Relaxed surfaces of O3MgLi4 (Imm2)

Miller indices refer to the conventional cell with roughly a = 3.2 Å, b = 9.8 Å, c = 4.6 Å. A slab's termination, or an adsorbate's site, needn't be the most stable one. Unless it was free, the lattice is the bulk crystal's, which may come from another functional.

A (010) slab (8 Li, 2 Mg and 6 O atoms), relaxed in RPBE:
16
Lattice="3.3471 0 0 0 4.7202 0 0 0 23.4319" pbc="T T F"
Li 0 3.174 6.905
O 1.674 2.439 7.428
Li 0 1.259 7.99
Mg 1.674 3.537 9.121
O 0 4.578 9.203
Li 0 1.27 10.609
O 1.674 2.539 10.901
Li 0 3.626 11.1
Li 1.674 1.266 12.332
O 0 0.179 12.531
Li 1.674 3.63 12.823
O 1.674 2.218 14.229
Mg 0 1.177 14.311
Li 1.674 3.619 15.442
O 0 0.079 16.004
Li 1.674 0.814 16.527

A (010) slab with H added as an adsorbate (1 H, 16 Li, 4 Mg and 12 O atoms, net moment 0.8 μB), relaxed in RPBE with the first 20 atoms held:
33
Lattice="3.3471 4.7202 0 -3.3471 4.7202 0 0 0 23.4319" pbc="T T F"
Li 0 3.174 5.655
Li 0 7.894 5.655
O -1.674 2.439 6.178
O 1.674 2.439 6.178
Li 0 1.259 6.74
Li 0 5.979 6.74
Mg -1.674 3.537 7.871
Mg 1.674 3.537 7.871
O 0 4.578 7.953
O 0 9.299 7.953
Li 0 1.27 9.359
Li 0 5.99 9.359
O -1.674 2.539 9.651
O 1.674 2.539 9.651
Li 0 3.626 9.85
Li 0 8.346 9.85
Li -1.674 5.986 11.082
Li 1.674 5.986 11.082
O 0 0.179 11.281
O 0 4.899 11.281
Li -1.657 3.632 11.561
Li 1.655 3.632 11.56
O -1.705 6.94 12.946
O 1.704 6.939 12.936
Mg -0.001 1.135 13.046
Mg 0 5.939 13.066
Li -1.325 3.474 14.237
Li 1.352 3.503 14.231
O -0.005 4.738 14.691
O -0.022 0.331 14.966
H 0.002 8.865 15.364
Li -1.463 5.609 15.525
Li 1.434 5.601 15.556

A (010) slab with H added as an adsorbate (1 H, 16 Li, 4 Mg and 12 O atoms, net moment 0.7 μB), relaxed in RPBE with the first 20 atoms held:
33
Lattice="3.3471 4.7202 0 -3.3471 4.7202 0 0 0 23.4319" pbc="T T F"
Li 0 3.174 5.655
Li 0 7.894 5.655
O -1.674 2.439 6.178
O 1.674 2.439 6.178
Li 0 1.259 6.74
Li 0 5.979 6.74
Mg -1.674 3.537 7.871
Mg 1.674 3.537 7.871
O 0 4.578 7.953
O 0 9.299 7.953
Li 0 1.27 9.359
Li 0 5.99 9.359
O -1.674 2.539 9.651
O 1.674 2.539 9.651
Li 0 3.626 9.85
Li 0 8.346 9.85
Li -1.674 5.986 11.082
Li 1.674 5.986 11.082
O 0 0.179 11.281
O 0 4.899 11.281
Li -1.82 3.634 11.46
Li 1.821 3.634 11.46
Li 0 3.543 12.83
O -1.575 2.318 12.886
O 1.576 2.317 12.885
Mg 0 1.053 13.114
Mg 0.001 6.091 13.138
O 0.002 4.571 14.422
Li -1.651 3.549 14.487
Li 1.654 3.546 14.484
O 0.001 9.193 14.637
H -0.001 0.194 15.506
Li 0.008 5.235 16.072

A (010) slab (16 Li, 4 Mg and 12 O atoms), relaxed in RPBE with the first 20 atoms held:
32
Lattice="3.3471 4.7202 0 -3.3471 4.7202 0 0 0 23.4319" pbc="T T F"
Li 0 3.174 5.655
Li 0 7.894 5.655
O -1.674 2.439 6.178
O 1.674 2.439 6.178
Li 0 1.259 6.74
Li 0 5.979 6.74
Mg -1.674 3.537 7.871
Mg 1.674 3.537 7.871
O 0 4.578 7.953
O 0 9.299 7.953
Li 0 1.27 9.359
Li 0 5.99 9.359
O -1.674 2.539 9.651
O 1.674 2.539 9.651
Li 0 3.626 9.85
Li 0 8.346 9.85
Li -1.674 5.986 11.082
Li 1.674 5.986 11.082
O 0 0.179 11.281
O 0 4.899 11.281
Li -1.675 3.629 11.579
Li 1.672 3.629 11.577
O -1.673 6.937 12.982
O 1.673 6.936 12.98
Mg 0 1.173 13.06
Mg 0 5.895 13.06
Li -1.665 3.619 14.195
Li 1.677 3.617 14.194
O 0 0.075 14.752
O -0.005 4.797 14.752
Li -1.678 5.532 15.276
Li 1.671 5.534 15.275
